Relaxed structures: Fm-3m CoSi2(110) on P42/nmc ZrO2(100)

1 cell of CoSi2(110) on 1 of ZrO2(100), with [1-10] along [010]; the film is strained by −2.0% and −4.2% in the plane and +2.3% along its normal. The learned potential PET-MAD placed the film on the substrate, for up to three pairs of terminations. DFT then relaxed up to 6 Å on each side of the interface, with the rest of the substrate held and the rest of the film rigid, and the same atoms of each slab alone.

The interface (7 Co, 22 O, 14 Si and 11 Zr atoms), relaxed in r2SCAN+rVV10:
54
Lattice="3.5958 0 0 0 5.2012 0 0 0 46.08" pbc="T T F"
O 1.797 0.977 7.024
O 1.797 3.428 7.079
Zr 0 2.107 7.363
Zr 1.799 4.759 8.628
O 0.001 0.749 8.882
O 3.594 3.389 8.916
O 1.795 4.185 10.692
O 1.799 1.598 10.847
Zr 0.003 2.546 10.85
Zr 1.798 0 12.534
O 0 1.041 12.534
O 0 3.642 12.534
O 1.798 1.559 14.332
Zr 0 2.601 14.332
O 1.798 4.16 14.332
Zr 1.798 0 16.13
O 0 1.041 16.13
O 0 3.642 16.13
O 1.798 1.559 17.928
Zr 0 2.601 17.928
O 1.798 4.16 17.928
Zr 1.798 0 19.726
O 0 1.041 19.726
O 0 3.642 19.726
O 1.798 1.566 21.506
Zr 0 2.594 21.503
O 1.798 4.163 21.524
O 3.595 1.018 23.238
O 3.595 3.664 23.335
Zr 1.797 5.188 23.355
O 1.798 1.527 24.885
Zr 0 2.5 25.006
O 1.798 4.094 25.24
Si 1.798 4.058 26.963
Si 1.797 1.356 27.689
Co 0 2.815 27.713
Co 1.797 4.879 29.307
Si 3.595 1.155 29.443
Si 3.595 3.624 29.761
Si 1.797 0.898 31.42
Co 3.595 2.232 31.465
Si 1.797 3.606 31.467
Si 3.594 0.996 33.37
Si 0 3.508 33.37
Co 1.797 4.854 33.37
Si 1.798 0.916 35.254
Co 3.594 2.254 35.308
Si 1.798 3.594 35.256
Co 1.797 4.857 37.126
Si 0 1.009 37.234
Si 0 3.504 37.231
Si 1.793 0.878 39.082
Co 3.59 2.259 39.129
Si 1.793 3.636 39.082

The slab of P42/nmc ZrO2(100) alone (22 O and 11 Zr atoms), relaxed in r2SCAN+rVV10:
33
Lattice="3.5958 0 0 0 5.2012 0 0 0 32" pbc="T T F"
O 1.797 0.977 6.894
O 1.797 3.428 6.949
Zr 0 2.107 7.233
Zr 1.799 4.759 8.499
O 0.001 0.749 8.753
O 3.594 3.389 8.786
O 1.795 4.185 10.563
O 1.799 1.598 10.717
Zr 0.003 2.546 10.72
Zr 1.798 0 12.405
O 0 1.041 12.405
O 0 3.642 12.405
O 1.798 1.559 14.203
Zr 0 2.601 14.203
O 1.798 4.16 14.203
Zr 1.798 0 16.001
O 0 1.041 16.001
O 0 3.642 16.001
O 1.798 1.559 17.799
Zr 0 2.601 17.799
O 1.798 4.16 17.799
Zr 1.798 0 19.596
O 0 1.041 19.596
O 0 3.642 19.596
O 1.798 1.589 21.291
Zr 0 2.544 21.289
O 1.797 4.177 21.437
O 3.595 0.772 23.234
O 3.595 3.41 23.217
Zr 1.797 4.77 23.493
Zr 3.595 2.116 24.764
O 1.797 3.432 25.037
O 1.797 0.973 25.093

The strained slab of Fm-3m CoSi2(110) alone (7 Co and 14 Si atoms), relaxed in r2SCAN+rVV10:
21
Lattice="3.5958 0 0 0 5.2012 0 0 0 25.6" pbc="T T F"
Co 3.595 2.317 6.983
Si 1.797 0.931 7.061
Si 1.797 3.702 7.061
Si 3.595 1.074 8.915
Si 3.595 3.559 8.915
Co 1.797 4.917 9.01
Si 1.798 0.967 10.893
Co 0 2.316 10.86
Si 1.798 3.665 10.893
Si 3.595 1.059 12.8
Si 0 3.571 12.8
Co 1.798 4.917 12.8
Si 1.799 0.979 14.684
Co 3.595 2.317 14.738
Si 1.798 3.657 14.686
Co 1.797 4.92 16.556
Si 0.001 1.072 16.663
Si 0.001 3.567 16.661
Si 1.794 0.941 18.512
Si 1.794 3.699 18.512
Co 3.59 2.321 18.559
